Relaxed surfaces of Nb3O7 (C2/m)

Miller indices refer to the conventional cell with roughly a = 20.7 Å, b = 3.8 Å, c = 12.1 Å, beta = 120.5°. A slab's termination, or an adsorbate's site, needn't be the most stable one. Unless it was free, the lattice is the bulk crystal's, which may come from another functional.

A (20-1) slab (18 Nb and 42 O atoms, net moment 2.6 μB), relaxed in r2SCAN:
60
Lattice="3.84 0 0 1.92 11.3175 0 0 0 35.4422" pbc="T T F"
O 3.84 6.069 7.361
Nb 1.92 5.826 7.942
O 1.92 4.095 8.444
O 3.84 2.161 8.978
Nb 1.92 2.307 9.437
O 1.92 6.784 9.466
O 1.92 0.312 9.77
O 1.92 9.647 10.656
Nb 3.84 10.177 10.888
O 1.92 2.969 11.08
O 3.84 8.03 11.144
Nb 1.92 7.486 11.389
O 1.92 5.772 12.052
O 3.84 10.883 12.544
O 3.84 3.844 12.854
Nb 1.92 3.985 12.917
O 1.92 8.347 13.22
O 1.92 2.093 13.877
Nb 1.92 0.398 14.385
O 1.92 11.132 14.507
O 1.92 4.785 14.704
Nb 1.92 8.925 14.958
O 3.84 9.454 15.301
O 1.92 7.298 15.785
O 1.92 0.676 16.448
Nb 1.92 5.411 16.427
O 3.84 5.579 16.91
O 1.92 9.894 17.022
O 1.92 3.495 17.154
Nb 3.84 9.893 17.524
Nb 1.92 1.864 17.918
O 3.84 8.262 18.288
O 3.84 1.863 18.42
O 1.92 6.178 18.532
Nb 3.84 6.346 19.015
O 3.84 11.081 18.994
O 3.84 4.459 19.657
O 1.92 2.303 20.141
Nb 3.84 2.831 20.484
O 3.84 6.972 20.738
O 3.84 0.625 20.935
Nb 1.92 0.042 21.057
O 3.84 9.664 21.565
O 3.84 3.409 22.223
Nb 3.84 7.772 22.525
O 1.92 7.913 22.588
O 1.92 0.874 22.899
O 3.84 5.985 23.39
Nb 3.84 4.271 24.053
O 1.92 3.726 24.298
O 3.84 8.788 24.362
Nb 1.92 1.58 24.554
O 3.84 2.11 24.786
O 1.92 0.127 25.673
O 3.84 4.973 25.977
Nb 3.84 9.449 26.005
O 1.92 9.596 26.464
O 3.84 7.662 26.998
Nb 3.84 5.931 27.5
O 1.92 5.688 28.082

A (110) slab (27 Nb and 63 O atoms, net moment 8.7 μB), relaxed in r2SCAN with the first 30 atoms held:
90
Lattice="10.5813 0 0 -4.54 10.5433 0 0 0 25.6856" pbc="T T F"
O 3.212 4.645 11.145
O 5.051 6.749 11.263
O 3.215 0.655 11.57
Nb 5.429 4.558 11.566
O 5.288 2.755 11.731
O 7.231 4.729 11.882
Nb 5.435 0.768 11.97
O -1.334 7.022 12.012
O 0.93 9.28 12.192
O 7.216 0.87 12.289
Nb -1.401 4.623 12.255
Nb 0.857 7.488 12.369
O 9.326 2.852 12.47
O 0.628 5.153 12.575
Nb 9.188 0.799 12.663
O 2.626 6.987 12.751
O 4.51 9.288 12.856
O 0.578 0.727 13.036
Nb 2.397 4.652 12.957
O 2.324 2.86 13.134
Nb 4.655 7.517 13.071
O 4.588 5.119 13.314
Nb 2.359 0.829 13.356
O 6.604 7.411 13.444
O -2.034 9.385 13.595
O 4.579 0.942 13.756
Nb -2.175 7.582 13.76
O -1.797 5.391 14.063
O 0.042 7.496 14.181
O 8.839 0.998 14.54
O 4.11 4.154 7.527
O 8.219 4.464 7.604
O 5.869 6.275 7.677
Nb 6.219 4.255 7.822
O 4.107 0.378 7.908
O 6.192 2.366 7.952
O 8.024 0.36 8.138
O 1.533 8.86 8.171
Nb 6.089 0.441 8.269
O -0.593 6.566 8.329
Nb -0.733 4.315 8.537
O 1.313 4.814 8.492
O -0.58 2.479 8.565
Nb 1.466 7.107 8.637
O 1.239 0.352 8.906
Nb 9.826 0.411 8.935
O 3.332 6.545 8.937
O 5.253 8.915 8.935
Nb 3.148 4.293 9.06
Nb 5.336 7.097 9.245
O 2.927 2.483 9.401
Nb 3.022 0.509 9.452
O 5.294 4.684 9.603
O 7.307 7.024 9.752
O -1.369 9.052 9.781
Nb -1.467 7.248 9.93
O 5.512 0.54 10.027
O -1.155 4.875 10.27
O 0.717 7.147 10.436
O 9.504 0.611 10.66
O 2.522 4.984 14.9
O 4.399 7.195 15.03
O 2.416 1 15.315
Nb 4.739 4.895 15.391
O 4.574 3.101 15.47
O 6.537 5.151 15.6
O -2.024 7.499 15.732
Nb 4.828 1.094 15.799
O 0.372 9.655 15.882
Nb -2.056 5.08 16.09
O 6.571 1.314 16.158
Nb 0.164 7.854 16.246
O 8.637 3.309 16.387
O -0.063 5.606 16.393
O 3.839 9.604 16.577
Nb 8.57 1.237 16.661
Nb 1.807 4.999 16.712
O -0.012 1.26 16.8
O 1.962 7.281 16.828
Nb 4.007 7.83 16.752
O 3.862 5.543 16.992
Nb 1.826 1.164 17.057
O 1.804 3.257 17.292
O 3.82 1.262 17.389
Nb -2.883 7.928 17.516
O 5.687 7.72 17.593
O 7.982 5.959 17.674
O -2.825 9.873 17.652
O -0.789 8.019 17.779
O 8.288 1.171 18.35

A (40-1) slab (18 Nb and 42 O atoms, net moment 4.2 μB), relaxed in r2SCAN with the first 26 atoms held:
60
Lattice="3.84 0 0 1.92 21.0526 0 0 0 25.0993" pbc="T T F"
O 1.92 14.567 10.912
Nb 1.92 16.922 10.889
O 1.92 18.722 10.976
Nb 1.92 20.754 11.194
O 3.84 16.697 11.346
O 3.84 1.682 11.522
Nb 3.84 3.498 11.542
O 3.84 20.692 11.707
O 1.92 3.824 12.073
O 3.84 5.665 12.122
Nb 1.92 6.231 12.221
O 1.92 7.994 12.527
Nb 1.92 10.061 12.572
O 3.84 10.061 12.572
O 1.92 12.128 12.617
Nb 1.92 13.892 12.923
O 3.84 14.458 13.022
O 1.92 16.299 13.071
O 1.92 20.483 13.437
Nb 3.84 16.625 13.602
O 3.84 18.441 13.622
O 3.84 3.426 13.798
Nb 3.84 20.421 13.95
O 1.92 1.4 14.168
O 1.92 5.556 14.232
Nb 1.92 3.2 14.255
O 1.92 0.254 7.077
O 3.84 2.421 7.282
O 1.92 4.769 7.422
Nb 3.84 0.524 7.493
Nb 3.84 4.234 7.841
O 3.84 6.375 7.932
O 1.92 8.536 8.173
O 3.84 10.538 8.3
Nb 1.92 6.737 8.416
O 3.84 14.493 8.592
Nb 1.92 10.511 8.791
O 1.92 12.485 8.873
Nb 1.92 14.344 9.07
O 1.92 16.463 9.133
O 3.84 0.034 9.312
O 3.84 3.878 9.66
O 1.92 6.423 10.202
O 1.92 10.157 10.539
O 1.92 9.954 14.603
O 1.92 13.613 14.935
O 3.84 16.348 15.475
O 3.84 20.153 15.633
O 1.92 3.676 16.012
Nb 1.92 5.744 16.079
O 1.92 7.613 16.303
Nb 1.92 9.561 16.346
O 3.84 5.623 16.538
Nb 1.92 13.282 16.717
O 3.84 9.546 16.812
O 1.92 11.496 17.04
O 3.84 13.659 17.19
Nb 3.84 15.889 17.332
O 1.92 15.244 17.514
O 3.84 17.194 18.41

A (51-1) slab (36 Nb and 84 O atoms, net moment 9.9 μB), relaxed in r2SCAN with the first 53 atoms held:
120
Lattice="12.699 0 0 -4.8519 11.7841 0 0 0 28.1783" pbc="T T F"
O 11.422 0.477 11.717
O 1.828 5.163 11.757
Nb 6.541 8.398 11.817
Nb 9.975 1.567 11.851
Nb 0.306 6.047 12.083
O 4.843 9.499 12.1
O -1.662 7.417 12.344
Nb 3.381 10.537 12.279
O 6.376 0.195 12.42
O 8.021 2.529 12.39
O 9.188 5.023 12.543
O -0.402 9.691 12.595
O 7.573 9.732 12.871
O 2.72 2.675 12.952
O 4.354 4.921 12.989
O 5.989 7.167 13.026
O 1.136 0.11 13.107
O 9.111 0.152 13.383
O -0.479 4.819 13.435
O 10.371 2.426 13.634
O 0.688 7.314 13.588
O 2.333 9.647 13.558
Nb 0.476 11.089 13.699
O 3.866 0.344 13.878
Nb 8.403 3.796 13.895
Nb -1.267 8.276 14.127
Nb 2.168 1.444 14.161
O 6.881 4.679 14.221
O -2.713 9.366 14.261
Nb 5.225 5.906 14.389
O 0.465 2.445 14.516
O 3.569 7.132 14.557
Nb 8.283 10.367 14.616
Nb -0.982 3.535 14.65
Nb 2.047 8.015 14.882
O 6.584 11.467 14.9
Nb 9.975 0.722 15.079
O 0.08 9.385 15.143
O 8.118 2.164 15.22
O 9.763 4.497 15.189
O -1.769 6.992 15.343
O 1.34 11.659 15.394
O -3.384 11.701 15.671
O 4.461 4.644 15.751
O 6.096 6.89 15.788
O 7.731 9.136 15.826
O 2.878 2.079 15.906
O 10.853 2.12 16.183
O 1.262 6.788 16.234
O -0.586 4.394 16.434
O 2.429 9.282 16.388
O 4.075 11.616 16.357
Nb 7.07 1.274 16.498
O 2.054 1.841 7.542
O 9.601 3.973 7.871
O 6.226 5.57 8.15
O -0.212 3.49 8.63
Nb 7.751 4.412 8.6
O 3.123 7.455 8.799
Nb 1.298 2.273 9.015
Nb 4.798 6.476 9.139
Nb 10.856 4.136 9.286
O 7.264 2.889 9.54
O 0.017 9.607 9.513
Nb 1.747 8.575 9.65
O 9.076 5.345 9.741
O -2.197 7.757 9.942
O 0.77 0.708 9.969
O 2.56 3.11 10.088
O 4.301 5.184 10.243
O 5.721 7.643 10.15
O 7.292 9.897 10.43
O 10.378 2.811 10.481
O 2.61 9.904 10.572
O -1.13 5.34 10.713
O 0.637 7.515 10.785
Nb -1.247 9.062 10.792
O 8.605 0.509 10.981
O -2.631 10.311 10.983
Nb 6.761 1.8 11.119
Nb 9.659 6.357 11.29
Nb -4.414 11.137 11.276
O 5.12 2.659 11.422
O 8.2 7.41 11.507
Nb 3.559 3.85 11.645
O 5.611 2.309 16.635
Nb 10.183 5.829 16.732
Nb 3.89 3.307 16.979
O 8.697 6.817 17.049
Nb 6.9 7.883 17.041
Nb 0.518 10.387 16.963
O -0.93 11.409 17.004
O 2.243 4.351 17.246
O 5.4 9.129 17.342
Nb 0.824 5.436 17.472
Nb 2.139 0.616 17.572
Nb 3.75 10.002 17.617
O 0.349 1.584 17.824
O 1.911 11.381 17.823
Nb -0.989 2.797 17.985
O 9.73 4.394 18.015
O -1.051 6.526 18.042
O 7.855 2.016 18.156
O 0.079 9.154 18.346
O 3.245 1.975 18.36
O 4.876 4.416 18.489
O 6.448 6.88 18.732
O -3.047 11.148 18.695
O -0.074 4.131 18.852
O 1.637 6.454 18.939
Nb 8.73 3.276 19.153
O 3.259 8.877 19.166
O 10.424 2.27 19.299
Nb -0.379 7.723 19.497
Nb 5.762 5.447 19.629
O 7.343 4.379 20.034
Nb 2.714 7.399 20.142
O -1.794 8.062 20.371
O 4.284 6.3 20.601
O 1.081 7.87 20.938

A (31-1) slab (36 Nb and 84 O atoms, net moment 11.4 μB), relaxed in r2SCAN with the first 45 atoms held:
120
Lattice="11.4792 0 0 4.8272 10.8699 0 0 0 28.8616" pbc="T T F"
O 14.893 8.543 11.786
O 6.953 6.956 11.936
O 7.51 2.05 12.19
O 11.176 0.426 12.335
O 8.356 9.584 12.494
O 12.217 7.946 12.609
Nb 10.533 8.553 12.615
Nb 14.048 6.999 12.752
Nb 6.085 5.444 12.89
O 4.401 6.051 12.896
O 8.261 4.413 13.011
O 12.094 2.702 13.169
O 4.28 1.077 13.315
O 9.664 7.041 13.569
O 13.203 5.455 13.718
O 5.769 3.61 13.906
Nb 7.823 2.474 14.105
O 9.44 1.685 14.207
O 1.724 0.192 14.265
Nb 11.319 0.884 14.264
O 10.313 9.621 14.296
O 14.37 7.873 14.431
Nb 8.151 10.214 14.401
Nb 9.109 5.533 14.461
Nb 12.593 3.992 14.597
O 10.709 4.685 14.596
O 6.947 6.125 14.566
O 2.993 3.192 14.655
Nb 4.609 2.403 14.757
O 6.664 1.267 14.956
O 15.536 10.292 15.143
O 7.596 8.706 15.293
O 8.152 3.8 15.547
O 11.818 2.175 15.692
O 4.171 0.464 15.851
O 12.859 9.696 15.966
Nb 11.175 10.303 15.972
Nb 14.691 8.748 16.11
Nb 6.727 7.194 16.247
O 5.043 7.801 16.253
O 8.904 6.163 16.368
O 12.736 4.451 16.527
O 4.923 2.827 16.672
O 10.307 8.791 16.926
O 13.846 7.204 17.076
O 13.655 8.82 6.78
O 5.343 7.307 7.202
O 8.79 6.13 7.607
Nb 11.957 9.396 7.584
Nb 3.564 7.865 7.71
Nb 6.908 6.326 7.893
O 6.211 4.555 8.132
O 14.163 6.312 8.134
O 10.695 8.195 8.072
O 11.893 10.791 8.784
O 15.271 8.942 9.121
O 11.496 5.893 9.24
Nb 9.822 6.7 9.205
O 7.536 7.593 9.214
Nb 5.462 3.613 9.647
O 3.75 4.212 9.567
Nb 13.326 5.142 9.553
O 7.529 2.6 9.735
O 11.449 0.821 9.891
O 12.588 3.471 10.006
O 8.39 10.155 10.072
O 8.911 5.208 10.174
O 5.129 1.755 10.27
Nb 7.21 0.733 10.604
O 13.681 10.83 10.787
O 9.707 7.805 10.856
Nb 7.495 8.466 10.946
O 5.892 9.29 10.909
Nb 15.501 10.022 10.89
Nb 11.975 2.056 11.136
Nb 8.485 3.651 11.075
O 13.679 6.038 11.056
O 10.127 2.928 11.199
O 6.197 4.435 11.153
Nb 3.982 0.543 11.315
O 2.384 1.447 11.332
O 10.848 10.43 11.558
O 6.404 5.314 17.289
O 10.04 3.405 17.521
Nb 8.446 4.321 17.549
O 2.294 1.944 17.638
O 6.2 0.479 17.668
Nb 11.936 2.825 17.708
Nb 3.945 1.237 17.784
O 11.343 6.412 17.859
Nb 9.755 7.279 17.885
O 15.12 9.625 17.86
O 3.583 4.923 18.043
Nb 13.205 5.773 18.043
O 7.581 7.923 17.97
Nb 5.199 4.151 18.252
O 7.265 3.124 18.571
O 8.391 10.53 18.64
O 8.876 5.569 18.782
O 11.354 1.404 18.861
O 12.462 4.037 18.954
O 4.865 2.303 19.114
O 8.735 0.764 19.164
Nb 7.033 1.245 19.171
Nb 15.563 10.56 19.329
O 12.201 9.069 19.522
O 9.646 8.108 19.616
Nb 7.592 9.028 19.701
O 5.851 9.86 19.652
O 13.289 6.604 19.768
O 5.423 4.926 20.05
O 6.294 0.42 20.738
Nb 13.358 8.245 20.746
O 6.719 7.566 20.777
Nb 10.61 9.425 20.79
O 14.586 9.741 20.76
Nb 5.3 6.454 21.122
O 8.681 9.66 21.161
O 3.694 7.253 21.42
O 11.92 8.495 21.976

A (11-1) slab (27 Nb and 63 O atoms, net moment 4.5 μB), relaxed in r2SCAN with the first 33 atoms held:
90
Lattice="10.5813 0 0 -3.8432 10.8168 0 0 0 25.6783" pbc="T T F"
O 1.627 7.188 10.968
O -0.628 9.203 11.05
Nb 5.352 5.23 11.18
O 9.481 2.892 11.372
O 7.301 5.001 11.493
Nb 1.592 9.17 11.464
O 5.207 6.965 11.593
Nb -1.478 5.052 11.849
O 3.373 9.155 11.799
O 5.288 0.3 11.931
O 3.212 2.276 12.037
Nb 5.345 8.958 12.125
O 0.739 4.824 12.213
O -1.337 6.8 12.319
Nb 5.429 2.048 12.401
O 7.316 8.762 12.45
O 9.326 0.135 12.657
O 7.231 2.099 12.757
Nb -1.485 8.747 12.786
O 5.051 4.208 12.878
Nb 9.181 1.87 13.07
O 0.736 8.713 13.2
O -1.519 10.729 13.282
O 0.628 2.256 13.554
Nb 2.397 1.654 13.738
O -1.334 4.204 13.675
O 4.996 8.494 13.955
O 4.588 1.967 14.235
Nb 0.857 4.517 14.172
O 2.626 3.915 14.356
O 0.93 6.259 14.628
O -1.325 8.274 14.71
Nb 4.655 4.301 14.84
O 8.351 6.015 6.917
O 6.193 1.636 7.213
O 0.4 10.282 7.53
O 6.197 8.158 7.762
O -0.584 3.931 7.859
Nb 6.843 6.366 8.008
O 4.079 10.181 7.953
Nb 2.197 10.738 8.043
Nb -0.787 5.97 8.191
O 4.083 3.072 8.457
O -0.645 7.827 8.548
Nb 5.952 9.927 8.507
Nb 6.013 2.848 8.647
O 1.256 5.814 8.621
O -2.527 9.89 8.582
O 10.049 1.103 8.731
Nb -0.754 9.719 9.041
O 7.861 2.926 9.135
O 5.957 5.142 9.197
Nb -0.768 2.845 9.32
O 1.558 9.817 9.644
O 3.025 0.843 9.687
O 1.312 3.213 9.859
Nb 3.105 2.616 10.044
O -0.654 5.162 10.071
O 5.691 9.49 10.193
Nb 1.545 5.461 10.401
O 5.312 2.909 10.622
O 3.364 4.837 10.602
O 8.727 1.92 15
O 6.662 4.147 15.153
Nb 0.96 8.37 15.231
O 4.5 6.015 15.342
O 0.874 10.316 15.472
Nb 8.428 4.191 15.635
O 2.711 8.18 15.599
O 2.215 1.268 15.699
O 0.089 3.944 15.949
Nb 4.706 7.948 16.006
O 6.75 7.868 16.046
O 4.734 10.043 16.173
Nb 4.794 1.223 16.309
O -1.974 5.908 16.264
O 4.479 3.156 16.376
Nb -2.024 7.914 16.396
Nb 8.475 0.949 16.592
O -0.005 7.925 16.773
O 6.562 1.166 16.925
O 8.556 3.121 17.253
Nb 1.821 0.687 17.419
O -0.371 1.105 17.449
O -2.218 9.61 17.399
O 4.563 7.73 17.702
O 3.738 0.758 17.776
Nb -0.024 3.246 17.79
O 1.553 2.307 18.41
O -0.241 4.403 19.012

A (71-2) slab (45 Nb and 105 O atoms, net moment 13.6 μB), relaxed in r2SCAN with the first 68 atoms held:
150
Lattice="12.699 0 0 -3.1101 14.0346 0 0 0 28.7735" pbc="T T F"
Nb 9.975 2.704 11.645
O 9.188 6.229 11.634
O 11.422 1.61 11.731
O 5.989 8.427 11.68
O 2.333 10.963 11.706
O 8.021 3.755 11.981
O 4.354 6.218 12.091
O 0.688 8.682 12.201
O 6.376 1.474 12.477
O 2.72 4.01 12.503
O -0.479 6.207 12.548
Nb -1.267 9.733 12.537
O 9.986 10.827 12.451
Nb 8.233 0.033 12.626
Nb 8.283 11.879 12.6
O 6.584 13.014 12.658
O 1.34 13.301 13.104
O 1.136 1.528 13.166
O 10.371 3.902 13.221
Nb 8.403 5.296 13.204
O 3.569 8.697 13.186
O 6.881 6.227 13.347
Nb 5.225 7.462 13.266
Nb 2.047 9.628 13.329
O 0.08 11.022 13.312
O 9.111 1.623 13.429
O 9.315 13.397 13.367
Nb 5.328 0.857 13.907
O 3.866 1.91 13.875
Nb 2.168 3.045 13.933
Nb -0.982 5.191 13.995
O -1.769 8.717 13.985
O 7.731 10.914 14.03
O 0.465 4.097 14.081
O 4.075 13.45 14.056
O 9.763 6.242 14.332
O 6.096 8.706 14.442
O 2.429 11.17 14.552
O 8.118 3.962 14.827
O -0.971 13.315 14.802
O 4.461 6.498 14.853
O 1.262 8.695 14.899
Nb 0.475 12.22 14.888
Nb 0.436 0.332 14.95
O 11.436 1.467 15.008
Nb 9.975 2.52 14.977
O 6.192 1.753 15.455
O 2.878 4.015 15.517
O 5.311 11.185 15.537
O -0.586 6.389 15.572
Nb 10.145 7.784 15.554
Nb 6.967 9.949 15.617
O 1.467 1.849 15.717
O 8.623 8.714 15.697
Nb 3.789 12.115 15.68
O 1.822 13.51 15.662
O 10.853 4.111 15.779
O 5.608 4.398 16.225
Nb 7.07 3.344 16.257
Nb 3.909 5.532 16.284
Nb 0.76 7.679 16.346
O -0.027 11.204 16.335
O 8.926 1.903 16.407
O 2.207 6.584 16.432
O 9.473 13.401 16.381
O -1.194 8.729 16.682
O 7.838 11.193 16.792
O 4.171 13.657 16.902
O 2.018 2.081 7.342
O 9.709 4.266 7.333
O 6.449 5.912 7.29
O 3.54 7.841 7.363
Nb 7.924 4.836 8
Nb 5.139 7.048 8.105
O -0.113 4.018 8.184
Nb 2.258 9.034 8.182
O 2.743 10.755 8.617
Nb 1.383 2.859 8.726
Nb 10.953 4.798 8.675
O 6.049 8.541 8.671
O 9.25 6.167 8.755
O 7.338 3.442 9.113
O 1.114 8.265 9.363
O 2.733 3.897 9.497
O 4.502 6.091 9.457
O -1.099 6.401 9.639
O 0.814 1.571 10
O 8.334 8.532 10.093
O 1.652 12.827 10.091
O 10.438 3.81 10.165
O 4.852 10.554 10.248
Nb 9.679 7.346 10.292
Nb 3.319 11.701 10.343
Nb 6.5 9.523 10.376
Nb 6.762 2.807 10.889
O 1.806 6.102 10.881
Nb 0.343 7.179 10.94
O -0.43 10.909 10.89
O 9.035 13.107 10.936
O 8.616 1.503 10.992
O 5.155 3.695 11.006
Nb 3.526 4.94 10.985
O -1.615 8.414 11.097
O 7.498 10.901 11.106
O 4.234 13.13 11.128
O -0.928 13.631 11.433
Nb 0.426 0.451 11.522
Nb 0.458 12.379 11.455
O 3.934 1.798 17.061
O 9.743 6.562 17.137
Nb 5.373 0.804 17.25
O 3.116 11.023 17.156
O 6.197 9.073 17.258
Nb -0.953 5.06 17.418
Nb 2.179 2.918 17.473
O 0.377 3.841 17.464
O 7.951 4.347 17.718
O 4.751 6.611 17.687
O 1.103 9.026 17.754
Nb 8.639 0.56 17.929
O 6.744 1.951 17.889
O 3.237 4.376 17.939
Nb 8.679 12.376 17.862
O 7.205 13.729 17.934
O -0.097 6.559 17.987
Nb -0.798 10.234 17.953
O -2.236 11.411 18.095
Nb 8.855 5.761 18.528
Nb 5.691 7.947 18.547
Nb 2.558 10.03 18.567
O 10.486 4.645 18.759
O 7.296 6.899 18.757
O 1.757 13.769 18.764
O 1.901 1.93 18.857
O 3.801 8.765 18.94
O 0.79 10.994 19.295
O -1.528 9.158 19.526
O 7.951 11.593 19.562
O 4.925 13.932 19.696
O 3.4 11.38 19.812
O 6.191 9.094 20.164
Nb 1.239 12.685 20.229
O 9.483 6.657 20.257
Nb 10.016 8.366 20.692
Nb 7.174 10.496 20.822
Nb 4.317 12.609 20.842
O -0.242 13.187 20.892
O 8.74 9.551 21.462
O 5.78 11.665 21.604
O 2.643 13.095 21.596
